Relaxed crystal structures

NaIn3Al4Se8 (P1), relaxed in r2SCAN+rVV10:
{"group": "P1", "cell": {"a": 6.485, "b": 6.469, "c": 12.576, "alpha": 60.99, "beta": 60.86, "gamma": 76.4}, "sites": [["Na", "1a", 0.01, 0.99, 0.03], ["In", "1a", 1.0643, -0.0036, 0.2941], ["In", "1a", -0.0011, 1.0069, 0.5392], ["In", "1a", 1.0227, -0.0136, 0.7752], ["Al", "1a", 0.5269, 0.5022, 0.0892], ["Al", "1a", 0.5466, 0.5005, 0.3345], ["Al", "1a", 0.529, 0.506, 0.5882], ["Al", "1a", 0.5093, 0.4991, 0.8444], ["Se", "1a", 0.5046, 0.8195, 0.8909], ["Se", "1a", 0.5599, 0.8257, 0.3736], ["Se", "1a", 0.5167, 0.1746, 0.0496], ["Se", "1a", 0.5318, 0.1818, 0.5437], ["Se", "1a", 0.8575, 0.4834, 0.1315], ["Se", "1a", 0.8408, 0.5093, 0.6386], ["Se", "1a", 0.2116, 0.5187, 0.294], ["Se", "1a", 0.2, 0.4831, 0.7967]]}

KIn3Al4Se8 (P1), relaxed in r2SCAN+rVV10:
{"group": "P1", "cell": {"a": 6.71, "b": 6.51, "c": 12.432, "alpha": 61.94, "beta": 62.62, "gamma": 76.7}, "sites": [["K", "1a", 0.02, 0.995, 0.05], ["In", "1a", 0.1522, 1.0447, 0.2804], ["In", "1a", 0.902, -0.0389, 0.569], ["In", "1a", 0.0607, 1.0018, 0.7525], ["Al", "1a", 0.5443, 0.5114, 0.0459], ["Al", "1a", 0.5471, 0.4994, 0.2949], ["Al", "1a", 0.5135, 0.5127, 0.5535], ["Al", "1a", 0.5045, 0.4913, 0.8106], ["Se", "1a", 0.5106, 0.8203, 0.8482], ["Se", "1a", 0.5506, 0.8197, 0.3404], ["Se", "1a", 0.5305, 0.1808, 0.0094], ["Se", "1a", 0.5143, 0.1867, 0.5098], ["Se", "1a", 0.8528, 0.4961, 0.0956], ["Se", "1a", 0.8186, 0.501, 0.608], ["Se", "1a", 0.2343, 0.5146, 0.2469], ["Se", "1a", 0.2032, 0.4968, 0.7567]]}

TlIn3Al4Se8 (P-1), relaxed in r2SCAN+rVV10:
{"group": "P-1", "cell": {"a": 6.547, "b": 6.55, "c": 10.195, "alpha": 76.51, "beta": 76.62, "gamma": 77.76}, "sites": [["Tl", "1a", 0, 0, 0], ["In", "1h", 0.5, 0.5, 0.5], ["In", "2i", 0.2517, 0.2573, 0.7451], ["Al", "2i", 0.1252, 0.1297, 0.3768], ["Al", "2i", 0.3753, 0.3797, 0.1267], ["Se", "2i", 0.0088, 0.3423, 0.1748], ["Se", "2i", 0.0837, 0.7635, 0.4169], ["Se", "2i", 0.4359, 0.7381, 0.08], ["Se", "2i", 0.4912, 0.1714, 0.331]]}

RbIn3Al4Se8 (P1), relaxed in r2SCAN+rVV10:
{"group": "P1", "cell": {"a": 6.811, "b": 6.562, "c": 12.43, "alpha": 62.09, "beta": 63.04, "gamma": 76.84}, "sites": [["Rb", "1a", 0.02, 0.995, 0.05], ["In", "1a", 0.1576, 0.0479, 0.283], ["In", "1a", 0.891, 0.9529, 0.5712], ["In", "1a", 0.0644, 0.0045, 0.7446], ["Al", "1a", 0.5425, 0.5093, 0.0472], ["Al", "1a", 0.5443, 0.4972, 0.2965], ["Al", "1a", 0.5104, 0.5118, 0.5551], ["Al", "1a", 0.5018, 0.4918, 0.8116], ["Se", "1a", 0.5143, 0.8166, 0.8484], ["Se", "1a", 0.5446, 0.8149, 0.3433], ["Se", "1a", 0.5243, 0.1833, 0.0104], ["Se", "1a", 0.5129, 0.1875, 0.5112], ["Se", "1a", 0.8439, 0.4943, 0.099], ["Se", "1a", 0.8111, 0.4995, 0.6104], ["Se", "1a", 0.2374, 0.5088, 0.2481], ["Se", "1a", 0.2059, 0.5028, 0.7548]]}

KInSe2 (R-3m), relaxed in r2SCAN:
{"group": "R-3m", "cell": {"a": 4.076, "c": 22.812}, "sites": [["K", "3a", 0, 0, 0], ["In", "3b", 0, 0, 0.5], ["Se", "6c", 0, 0, 0.2327]]}

InAlSe2 (I-42d), relaxed in r2SCAN+rVV10:
{"group": "I-42d", "cell": {"a": 7.221, "c": 8.307}, "sites": [["Al", "4a", 0, 0, 0], ["In", "4b", 0, 0, 0.5], ["Se", "8d", 0.1635, 0.25, 0.125]]}

InSe (I4/mcm), relaxed in r2SCAN+rVV10:
{"group": "I4/mcm", "cell": {"a": 8.256, "c": 6.471}, "sites": [["In", "4c", 0, 0, 0], ["In", "4b", 0, 0.5, 0.25], ["Se", "8h", 0.1741, 0.6741, 0]]}
